Relaxed structures: Si/Ge0.9375Sn0.0625 on Si0.78125Ge0.21875(001)

Each layer is strained to the substrate's lattice, and an alloy is one quasirandom cell.

Bulk Ge0.9375Sn0.0625, strained in its (001) plane (30 Ge and 2 Sn atoms), relaxed in r2SCAN+rVV10:
32
Lattice="7.7499 0 0 0 7.7499 0 0 0 11.7569" pbc="T T T"
Ge 0.003 7.748 0.732
Ge 3.875 0.083 0.822
Ge 3.861 3.8 0.841
Ge 0.021 3.877 0.75
Ge 1.919 0.014 2.232
Ge 5.833 0.014 2.228
Ge 1.919 3.863 2.229
Ge 5.834 3.863 2.224
Ge 5.828 1.94 3.691
Ge 1.92 1.955 3.674
Ge 1.934 5.796 3.657
Ge 5.813 5.811 3.675
Ge 0.013 1.956 5.119
Ge 3.861 1.956 5.116
Ge 0.012 5.79 5.124
Ge 3.86 5.792 5.12
Ge 0.075 0.014 6.507
Ge 3.791 0.001 6.526
Ge 3.877 3.872 6.616
Ge 7.748 3.854 6.598
Ge 1.919 0.025 8.041
Sn 5.821 0.017 8.065
Ge 5.826 3.844 8.072
Ge 1.924 3.858 8.059
Ge 1.86 5.821 9.456
Ge 1.936 1.938 9.553
Ge 5.804 2.015 9.649
Ge 5.906 5.719 9.552
Ge 0.017 1.952 11.046
Ge 0.031 5.798 11.033
Sn 3.858 5.804 11.04
Ge 3.85 1.956 11.064

A superlattice of the two layers (46 Ge, 48 Si and 2 Sn atoms), relaxed in r2SCAN:
96
Lattice="7.7499 0 0 0 7.7499 0 0 0 33.8193" pbc="T T T"
Si 3.881 0 0.665
Si -0.001 3.887 0.678
Si 3.877 3.876 0.658
Si 7.745 7.739 0.686
Si 1.943 3.88 2.013
Si 5.808 3.88 2.017
Si 1.943 7.746 2.016
Si 5.808 7.746 2.025
Si 1.939 1.939 3.363
Si 5.811 1.94 3.368
Si 1.943 5.813 3.371
Si 5.808 5.811 3.376
Si 0.001 1.939 4.716
Si 3.874 1.939 4.72
Si 0.001 5.812 4.719
Si 3.874 5.812 4.728
Si 0 0.001 6.069
Si 3.875 0.002 6.074
Si 0.001 3.875 6.07
Si 3.874 3.873 6.074
Si 1.937 0.001 7.423
Si 5.813 0.001 7.423
Si 1.937 3.874 7.423
Si 5.813 3.874 7.423
Si 1.937 1.938 8.774
Si 5.813 1.938 8.775
Si 1.937 5.812 8.773
Si 5.813 5.812 8.774
Si 0.001 1.938 10.125
Si 3.874 1.938 10.124
Si 0 5.812 10.125
Si 3.874 5.812 10.125
Si 0.001 0 11.474
Si 3.873 0 11.474
Si 0 3.875 11.478
Si 3.874 3.875 11.478
Si 1.936 0.001 12.828
Si 5.813 0.001 12.82
Si 1.936 3.874 12.831
Si 5.813 3.874 12.829
Si 1.936 1.936 14.185
Si 5.812 1.932 14.177
Si 1.935 5.814 14.181
Si 5.814 5.818 14.173
Si 3.878 1.932 15.527
Si 7.745 1.932 15.529
Si 3.879 5.818 15.518
Si 7.745 5.817 15.526
Ge 3.886 3.88 16.905
Ge 7.737 3.876 16.914
Ge -0.001 7.748 16.936
Ge 3.875 7.744 16.927
Ge 1.941 3.879 18.336
Ge 5.807 3.88 18.386
Ge 1.941 7.743 18.391
Ge 5.808 7.745 18.393
Ge 5.799 1.94 19.834
Ge 1.95 1.965 19.797
Ge 1.935 5.781 19.819
Ge 5.81 5.81 19.856
Ge 0.017 1.96 21.237
Ge 3.857 1.959 21.289
Ge 0.015 5.787 21.294
Ge 3.855 5.787 21.295
Ge 0.074 0.028 22.66
Ge 3.788 0 22.699
Ge 7.748 3.841 22.757
Ge 3.876 3.871 22.795
Ge 1.912 0.029 24.213
Sn 5.824 0.019 24.24
Ge 5.831 3.839 24.247
Ge 1.919 3.854 24.232
Ge 1.86 5.821 25.631
Ge 1.936 1.939 25.733
Ge 5.911 5.715 25.734
Ge 5.804 2.017 25.837
Ge 0.021 1.956 27.235
Ge 0.037 5.794 27.22
Sn 3.856 5.8 27.229
Ge 3.846 1.963 27.254
Ge 0.004 -0.001 28.672
Ge 0.035 3.877 28.711
Ge 3.876 0.088 28.768
Ge 3.846 3.8 28.808
Ge 1.916 0.018 30.178
Ge 5.838 0.02 30.173
Ge 1.915 3.857 30.232
Ge 5.838 3.86 30.173
Ge 5.844 1.94 31.647
Ge 1.936 5.826 31.632
Ge 5.815 5.814 31.61
Ge 1.91 1.924 31.669
Ge 3.882 1.934 33.081
Ge 7.746 1.934 33.136
Ge 3.881 5.817 33.079
Ge 7.745 5.818 33.086
